Relaxed structures: Pm-3m YPd3(111) on P42/mnm MoO2(101)

2 cells of YPd3(111) on 2 of MoO2(101), with [10-1] along [10-1]; the film is strained by −1.8% and −2.9% in the plane and +1.9% along its normal. The learned potential PET-MAD placed the film on the substrate, for up to three pairs of terminations. DFT then relaxed up to 6 Å on each side of the interface, with the rest of the substrate held and the rest of the film rigid, and the same atoms of each slab alone.

The interface (20 Mo, 40 O, 30 Pd and 10 Y atoms), relaxed in r2SCAN+rVV10:
100
Lattice="0 5.6079 0 -9.8239 0 0 0 0 35.84" pbc="T T F"
O -8.702 1.42 6.73
O -3.791 1.42 6.73
O -8.486 4.228 6.731
O -3.574 4.228 6.731
Mo -7.523 2.648 7.468
Mo -2.611 2.648 7.468
Mo -9.663 5.453 7.468
Mo -4.751 5.453 7.468
O -6.268 1.129 7.929
O -1.356 1.129 7.929
O -6.011 3.932 7.927
O -1.099 3.932 7.927
O -8.743 0.258 9.082
O -3.831 0.258 9.082
O -8.448 3.062 9.079
O -3.536 3.062 9.079
Mo -7.304 1.494 9.642
Mo -2.392 1.494 9.642
Mo -4.974 4.297 9.638
Mo -0.062 4.297 9.638
O -5.9 2.633 10.399
O -0.988 2.633 10.399
O -6.377 5.438 10.4
O -1.465 5.438 10.4
O -8.349 1.468 11.428
O -3.437 1.468 11.428
O -8.839 4.268 11.43
O -3.927 4.268 11.43
Mo -4.912 2.611 12.174
Mo 0 2.611 12.174
Mo -7.368 5.415 12.174
Mo -2.456 5.415 12.174
O -5.991 1.04 12.726
O -1.066 1.04 12.747
O -6.298 3.844 12.748
O -1.375 3.843 12.722
O -8.425 0.23 13.81
O -3.521 0.236 13.805
O -8.76 3.037 13.807
O -3.849 3.036 13.806
Mo -4.969 1.48 14.373
Mo -0.017 1.468 14.39
Mo -7.34 4.268 14.398
Mo -2.409 4.282 14.358
O -6.427 2.585 15.124
O -1.482 2.602 15.106
O -5.882 5.401 15.115
O -0.934 5.393 15.12
O -3.958 1.457 16.137
O -3.421 4.267 16.113
O -8.806 1.447 16.178
O -8.375 4.242 16.184
Mo -2.543 2.514 16.898
Mo -4.823 5.29 16.929
Mo -9.812 5.276 17.003
Mo -7.397 2.449 17.059
O -1.365 1.052 17.334
O -6.001 3.815 17.364
O -1.133 3.833 17.402
O -6.237 0.975 17.454
Pd -8.669 0.616 19.31
Pd -3.809 0.599 19.309
Pd -8.652 3.439 19.296
Pd -3.725 3.363 19.262
Y -1.2 1.978 19.413
Y -6.307 4.821 19.396
Pd -1.282 4.769 19.518
Pd -6.165 2.001 19.55
Pd -2.966 2.016 21.737
Pd -5.407 0.608 21.827
Pd -0.503 0.609 21.806
Y -7.87 2.035 21.831
Pd -5.412 3.431 21.787
Pd -0.496 3.415 21.834
Pd -7.88 4.839 21.795
Y -2.977 4.817 21.791
Pd -7.042 0.611 24.191
Pd -2.131 0.612 24.192
Pd -9.498 2.015 24.193
Y -4.587 2.014 24.192
Pd -7.043 3.416 24.192
Pd -2.13 3.415 24.191
Y -9.499 4.818 24.192
Pd -4.586 4.819 24.193
Pd -8.672 0.627 26.597
Pd -3.757 0.603 26.596
Pd -6.236 2.016 26.595
Y -1.309 2.016 26.552
Pd -8.669 3.407 26.596
Pd -3.76 3.431 26.597
Y -6.221 4.82 26.552
Pd -1.324 4.82 26.595
Pd -5.394 0.612 28.896
Pd -0.483 0.618 28.895
Pd -2.939 2.016 28.894
Pd -5.395 3.422 28.895
Pd -0.482 3.415 28.896
Pd -7.851 4.82 28.894
Y -7.845 2.019 29.103
Y -2.933 4.824 29.103

The strained slab of Pm-3m YPd3(111) alone (30 Pd and 10 Y atoms), relaxed in r2SCAN+rVV10:
40
Lattice="0 5.6079 0 -9.8239 0 0 0 0 23.04" pbc="T T F"
Y -1.331 2.039 6.668
Y -6.243 4.843 6.669
Pd -8.704 0.63 6.802
Pd -3.792 0.643 6.801
Pd -6.235 2.039 6.802
Pd -8.704 3.447 6.802
Pd -3.792 3.434 6.803
Pd -1.323 4.843 6.802
Pd -5.421 0.628 9.125
Pd -0.509 0.644 9.125
Y -7.874 2.038 9.145
Pd -2.946 2.038 9.125
Pd -5.421 3.448 9.126
Pd -0.509 3.432 9.125
Pd -7.858 4.842 9.125
Y -2.962 4.842 9.145
Pd -7.046 0.634 11.52
Pd -2.135 0.635 11.521
Pd -9.502 2.038 11.522
Y -4.591 2.038 11.521
Pd -7.047 3.439 11.521
Pd -2.134 3.438 11.52
Y -9.503 4.841 11.521
Pd -4.59 4.842 11.522
Pd -3.761 0.627 13.925
Pd -8.676 0.651 13.926
Pd -6.24 2.039 13.924
Y -1.313 2.039 13.881
Pd -8.673 3.431 13.925
Pd -3.764 3.455 13.926
Y -6.225 4.843 13.881
Pd -1.328 4.843 13.924
Pd -5.398 0.635 16.225
Pd -0.487 0.641 16.224
Pd -2.944 2.039 16.224
Pd -5.399 3.445 16.224
Pd -0.486 3.439 16.225
Pd -7.856 4.843 16.224
Y -7.849 2.043 16.432
Y -2.937 4.847 16.432
